Relaxed point defects in AlP (F-43m)

Each is one defect in a periodic cell, named by the atoms that it adds and removes. Nearby atoms may have rearranged, and its site needn't be the most stable one. Unless it was free, the lattice is the bulk crystal's, which may come from another functional.

One Al vacancy (Al31P32, net moment 3 μB), relaxed in r2SCAN:
63
Lattice="0 10.9589 0 -10.9589 0 0 -10.9589 10.9589 10.9589" pbc="T T T"
Al -5.479 0 0
Al -2.726 2.726 0.013
Al -5.479 5.479 0
Al 0 5.479 0
Al -8.233 8.233 0.013
P -9.586 1.373 1.373
P -4.115 1.372 1.372
P -6.855 4.104 1.368
P -1.372 4.115 1.372
P -9.587 6.844 1.372
P -4.104 6.855 1.368
P -6.844 9.587 1.372
P -1.373 9.586 1.373
Al -10.972 2.726 2.726
Al -5.484 2.739 2.739
Al -8.219 5.475 2.739
Al -2.739 5.484 2.739
Al -10.945 8.233 2.726
Al -5.475 8.219 2.739
Al -8.233 10.945 2.726
Al -2.726 10.972 2.726
P -9.591 4.104 4.104
P -4.11 4.11 4.11
P -6.849 6.849 4.11
P -12.327 6.855 4.104
P -9.587 9.587 4.115
P -4.104 9.591 4.104
P -12.331 12.331 4.115
P -6.855 12.327 4.104
Al -10.959 5.479 5.479
Al -5.479 5.479 5.479
Al -13.698 8.219 5.475
Al -8.219 8.219 5.484
Al -10.959 10.959 5.479
Al -5.479 10.959 5.479
Al -13.698 13.698 5.484
Al -8.219 13.698 5.475
P -15.069 6.849 6.849
P -12.331 9.587 6.844
P -9.587 12.331 6.844
P -6.849 15.069 6.849
P -9.591 6.855 6.855
P -6.855 9.591 6.855
P -15.063 12.327 6.855
P -12.327 15.063 6.855
Al -16.442 8.219 8.219
Al -10.972 8.233 8.233
Al -13.685 10.945 8.233
Al -8.233 10.972 8.233
Al -16.434 13.698 8.219
Al -10.945 13.685 8.233
Al -13.698 16.434 8.219
Al -8.219 16.442 8.219
P -15.074 9.587 9.587
P -9.586 9.586 9.586
P -17.803 12.331 9.587
P -12.332 12.332 9.586
P -15.063 15.063 9.591
P -9.587 15.074 9.587
P -17.814 17.814 9.591
P -12.331 17.803 9.587
Al -19.192 13.685 10.945
Al -13.685 19.192 10.945
